Relaxed surfaces of BiCu3Fe4O12 (Im-3)

Miller indices refer to the conventional cell with roughly a = 7.4 Å. A slab's termination, or an adsorbate's site, needn't be the most stable one. Unless it was free, the lattice is the bulk crystal's, which may come from another functional.

A (310) slab (5 Bi, 15 Cu, 20 Fe and 60 O atoms, net moment 72 μB), relaxed in r2SCAN with the first 40 atoms held:
100
Lattice="7.3242 0 0 -3.6621 11.5806 0 0 0 26.2551" pbc="T T F"
O 2.361 0.197 11.156
O 4.963 0.197 11.156
O 0 5.007 11.254
O 3.662 8.736 11.648
Cu 0 2.316 11.862
Bi 3.662 2.316 11.862
Fe -1.831 8.106 11.862
Fe 1.831 8.106 11.862
O 0 7.477 12.077
O 3.662 11.205 12.471
O 2.361 4.435 12.569
O 4.963 4.435 12.569
O -1.428 9.676 12.944
O 1.428 9.676 12.944
Fe 1.831 0 13.02
Fe 5.493 0 13.02
Cu 0 5.79 13.02
Cu 3.662 5.79 13.02
O 1.428 1.905 13.097
O 5.896 1.905 13.097
O 2.361 7.145 13.472
O 4.963 7.145 13.472
O 3.662 0.375 13.57
O 0 4.104 13.964
Fe 1.831 3.474 14.178
Fe 5.493 3.474 14.178
Cu 0 9.265 14.178
Bi 3.662 9.265 14.178
O 3.662 2.844 14.393
O 0 6.573 14.787
O -2.361 11.384 14.885
O 2.361 11.384 14.885
Cu 0 1.158 15.336
Cu 3.662 1.158 15.336
O 2.234 5.044 15.26
O 5.091 5.044 15.26
Fe -1.831 6.948 15.336
Fe 1.831 6.948 15.336
O -1.428 8.853 15.413
O 1.428 8.853 15.413
Bi 7.256 0.191 7.478
O 6.101 2.032 7.998
O 1.381 2.143 8.039
O -0.022 8.865 7.988
O -2.212 7.561 8.317
O 2.23 7.588 8.324
O -1.599 11.1 8.303
O 1.621 11.094 8.295
Cu -0.003 3.414 8.472
Fe 1.773 9.239 8.518
Fe -1.774 9.301 8.482
Cu 2.792 3.353 8.72
O 3.676 9.705 8.752
O 1.381 4.688 8.907
O -1.274 4.757 8.912
O 3.618 1.732 9.33
Bi -0.269 6.79 9.263
Fe 1.857 1.049 9.549
Fe 5.4 1.158 9.49
Cu 3.64 7.013 9.473
O 0.031 0.504 9.732
O 3.606 4.275 10.183
O -1.303 9.133 10.344
O 1.353 9.161 10.363
Fe 5.461 4.588 10.648
O 5.854 2.733 10.656
O 1.444 2.765 10.706
O 5.123 6.525 10.681
Cu 3.652 10.404 10.682
Fe 1.77 4.69 10.76
O 2.257 6.529 10.768
Cu 0.013 10.431 10.784
O 1.263 2.518 15.776
O 6.052 2.512 15.782
O 3.666 7.397 15.899
O -0.006 11.001 16.127
Bi 0.008 4.599 16.333
Cu 3.663 4.565 16.569
Fe -1.671 10.384 16.572
Fe 1.688 10.38 16.581
O 3.702 9.972 16.998
O 3.641 2.083 17.05
O -1.3 6.802 17.181
O 1.297 6.772 17.178
Fe 1.884 2.242 17.589
Fe 5.462 2.251 17.589
Cu 0.016 8.123 17.581
O 1.805 0.386 17.717
O 5.54 0.362 17.711
Cu 3.647 8.175 17.698
Cu 0.011 0.231 17.919
O 2.198 4.15 17.876
O 5.114 4.173 17.882
O 1.368 9.35 17.927
O -1.29 9.395 17.921
O 0.049 2.224 18.204
Fe -1.814 5.83 18.717
Fe 1.809 5.814 18.723
O 3.649 6.59 18.811
O -0.001 5.732 19.299

A (110) slab (2 Bi, 6 Cu, 8 Fe and 24 O atoms, net moment 28 μB), relaxed in r2SCAN with the first 16 atoms held:
40
Lattice="6.343 0 0 -2.1143 5.9802 0 0 0 24.1587" pbc="T T F"
O 2.653 2.609 10.65
Fe 1.057 1.495 10.74
Cu 4.229 1.495 10.74
Cu 0 4.485 10.74
Fe 3.171 4.485 10.74
O 5.805 0.381 10.83
O 2.041 0.151 11.75
O 4.767 4.006 11.75
O 0.538 2.355 12.409
O 2.188 4.688 12.409
O 4.302 1.443 12.67
Bi 0 0 13.329
Fe 3.171 0 13.329
Fe -1.057 2.99 13.329
Cu 2.114 2.99 13.329
O -0.073 4.537 13.989
O -0.157 1.856 7.277
O 2.427 5.51 7.277
O 0.07 4.435 7.563
Cu 6.216 0.09 8.034
Bi 1.827 3.193 8.146
Fe 3.137 0.044 8.203
Fe 5.233 3.008 8.203
O 4.04 1.629 8.746
O 1.531 0.692 8.886
O 4.086 4.306 8.886
O 0.101 2.864 9.737
O 1.562 4.93 9.737
O 2.063 1.291 14.192
O 3.699 3.605 14.192
O -0.469 1.952 15.005
O 2.232 5.772 15.005
Fe 1.189 1.527 15.906
Cu 4.233 1.492 15.931
Fe 3.186 4.35 15.906
Cu -0.057 4.526 15.922
O -1.611 5.624 15.965
O 1.478 3.44 16.157
O 2.588 1.005 16.743
O 4.144 3.205 16.743

A (100) slab (3 Bi, 9 Cu, 12 Fe and 36 O atoms, net moment 42 μB), relaxed in r2SCAN with the first 20 atoms held:
60
Lattice="7.3242 0 0 0 7.3242 0 0 0 24.145" pbc="T T F"
O 3.662 1.428 10.892
O 3.662 5.896 10.892
O 1.301 0 11.019
O 6.023 0 11.019
Fe 1.831 1.831 11.422
Fe 5.493 1.831 11.422
Fe 1.831 5.493 11.422
Fe 5.493 5.493 11.422
O 2.361 3.662 11.824
O 4.963 3.662 11.824
O 0 2.234 11.952
O 0 5.091 11.952
Bi 0 0 13.253
Cu 3.662 0 13.253
O 2.234 1.301 13.253
O 5.091 1.301 13.253
Cu 0 3.662 13.253
Cu 3.662 3.662 13.253
O 2.234 6.023 13.253
O 5.091 6.023 13.253
O 0.06 2.075 7.217
O 7.268 5.251 7.221
O 2.212 3.625 7.502
O 5.114 3.707 7.504
Fe 1.712 1.828 7.814
Fe 5.644 1.84 7.817
Fe 1.681 5.487 7.815
Fe 5.612 5.499 7.816
O 1.391 0.025 8.195
O 3.634 1.48 8.164
O 3.688 5.849 8.163
O 5.933 7.3 8.197
Bi 3.66 3.663 9.253
Cu 3.663 0 9.511
Cu 0.001 0.001 9.567
O 1.377 2.342 9.682
O 5.953 2.343 9.659
Cu 0.001 3.665 9.703
O 1.372 4.988 9.651
O 5.948 4.988 9.683
O 7.301 2.22 14.515
O 0.041 5.107 14.542
O 2.283 3.722 14.584
O 4.918 3.664 14.762
Fe 5.47 1.874 15.037
Fe 1.823 1.97 15.085
Fe 5.559 5.505 15.142
Fe 1.746 5.348 15.181
O 5.904 0.008 15.565
O 1.413 7.195 15.632
O 3.647 1.745 15.832
O 3.596 5.555 15.864
Cu 3.356 7.323 16.219
Cu 7.3 0.776 16.636
O 1.365 4.803 16.784
O 1.238 2.186 16.923
Cu 7.317 3.586 16.945
O 5.924 4.838 16.937
O 5.981 2.257 16.991
Bi 4.064 3.681 17.023

A (211) slab (4 Bi, 12 Cu, 16 Fe and 48 O atoms, net moment 55.9 μB), relaxed in r2SCAN with the first 32 atoms held:
80
Lattice="6.343 0 0 0 10.358 0 0 0 27.2061" pbc="T T F"
O 2.653 1.579 11.386
O 2.041 4.259 11.663
O 4.302 5.838 11.814
Fe 1.057 2.59 11.866
Cu 4.229 2.59 11.866
Fe 1.057 7.769 11.866
Cu 4.229 7.769 11.866
O 4.155 9.699 11.918
O 0.073 0.92 12.068
O 5.805 3.6 12.345
O 0.538 6.099 12.726
O 2.653 7.858 12.98
O 0.073 8.779 13.21
Bi 2.114 0 13.361
Fe 5.286 0 13.361
Cu 2.114 5.179 13.361
Fe 5.286 5.179 13.361
O 4.155 1.579 13.511
O 1.576 2.5 13.741
O 3.69 4.259 13.996
O 4.767 6.759 14.376
O 4.155 9.438 14.653
O 0.073 0.659 14.804
Cu 0 2.59 14.856
Fe 3.171 2.59 14.856
O 6.27 4.52 14.908
Cu 0 7.769 14.856
Fe 3.171 7.769 14.856
O 2.188 6.099 15.058
O 1.576 8.779 15.335
O 2.653 0.92 15.716
O 4.767 2.679 15.97
O 1.894 9.05 7.176
O 6.192 1.421 7.522
Bi 4.131 0.169 7.587
Fe 0.935 10.353 7.747
O 3.872 2.513 7.824
O 0.407 6.872 8.375
O 6.028 9.362 8.579
O 2.258 0.791 8.71
Cu 2.02 7.785 8.701
Cu 2.227 2.721 8.799
Fe 5.286 2.522 8.926
Fe 5.268 7.657 8.946
O 2.209 4.584 9.002
O 4.426 6.122 9.077
O 3.657 8.716 9.061
O 4.723 0.793 9.68
O 0.56 2.744 9.794
O 4.421 3.522 10.168
Bi 0.395 5.216 10.174
Fe 3.352 5.192 10.321
O 2.037 6.793 10.432
Fe 3.124 10.321 10.447
Cu 6.252 10.253 10.428
O 5.796 7.77 10.804
O 1.543 9.432 10.942
O 2.213 3.604 16.222
Bi 4.343 5.184 16.222
Fe 1.081 5.126 16.343
Cu 4.203 0.005 16.389
O 6.238 6.671 16.44
Fe 1.036 10.317 16.498
O 3.744 7.741 16.834
O 5.745 9.394 17.003
O 0.612 1.626 17.517
O 6.213 4.218 17.737
O 2.206 5.897 17.703
Cu 2.222 2.533 17.827
Fe 5.307 2.492 17.795
Cu 2.068 7.801 17.81
Fe 5.358 7.786 17.8
O 1.975 9.665 17.767
O 4.337 1.091 17.955
O 3.702 3.486 18.541
O 0.447 7.625 18.822
O 4.646 6.227 18.912
Fe 3.116 5.172 19.128
Cu 0.08 5.58 19.196
O 1.65 4.979 20.004
